Relaxed point defects in ReW3C4 (Fmm2)

Each is one defect in a periodic cell, named by the atoms that it adds and removes. Nearby atoms may have rearranged, and its site needn't be the most stable one. Unless it was free, the lattice is the bulk crystal's, which may come from another functional.

One C vacancy (C35Re9W27), relaxed in r2SCAN:
71
Lattice="0 -8.4497 5.0285 0 8.4497 5.0285 -8.7097 0 -5.0285" pbc="T T T"
Re -8.707 0.007 -5.022
C -8.704 -1.397 -3.359
C -8.696 1.401 -3.332
W -7.248 -2.816 -2.508
W -7.258 -0.017 -2.504
W -4.353 -0.003 -2.51
W -7.258 2.833 -2.504
C -7.258 -4.232 -0.834
C -7.234 -1.394 -0.827
C -4.34 -1.426 -0.838
C -4.378 1.397 -0.831
C -7.282 4.211 -0.827
Re -5.809 -5.64 0.007
Re -8.701 -2.815 0.008
W -5.807 -2.827 -0.005
Re -2.903 -2.817 0.009
W -8.677 0.026 -0.029
Re -5.762 -0.048 0.022
W -2.898 0.001 -0.006
W -5.839 2.791 -0.029
Re -2.907 2.813 0.007
Re -5.815 5.631 0.008
C -8.699 1.431 1.639
C -5.818 1.386 1.639
C -5.82 -7.034 1.697
C -5.812 -4.236 1.669
C -2.908 -4.218 1.675
C -8.702 -1.41 1.655
C -5.801 -1.419 1.684
C -2.899 -1.416 1.675
C -2.902 1.417 1.671
C -5.815 4.227 1.655
C -2.904 4.216 1.668
C -5.807 7.028 1.669
W -4.373 -5.638 2.52
W -7.269 -2.817 2.521
W -4.346 -2.819 2.519
W -1.46 -2.814 2.519
W -7.247 0.002 2.498
W -4.362 -0.002 2.515
W -1.433 0.005 2.52
W -7.269 2.815 2.498
W -4.352 2.81 2.503
W -1.453 2.819 2.518
W -4.363 5.624 2.507
C -1.449 -7.041 4.193
C -4.367 -4.235 4.207
C -1.453 -4.226 4.199
C -7.258 -1.401 4.195
C -4.354 -1.407 4.199
C -1.439 -1.398 4.207
C -7.258 1.408 4.191
C -4.357 1.408 4.193
C -1.428 1.42 4.197
C -4.358 4.217 4.191
C -1.467 4.242 4.19
C -1.448 7.049 4.191
W 0.001 -5.636 5.029
W -2.903 -2.817 5.026
W -5.807 0.003 5.029
Re -2.9 0.004 5.035
W -2.908 2.815 5.022
W 0.001 5.644 5.024
Re -0.044 2.865 5.05
C 0.001 -4.212 6.698
C -2.902 -1.399 6.696
C -2.904 1.4 6.699
C -0.005 4.236 6.713
W -1.444 -2.808 7.535
W -1.454 0.007 7.532
W -1.445 2.819 7.544
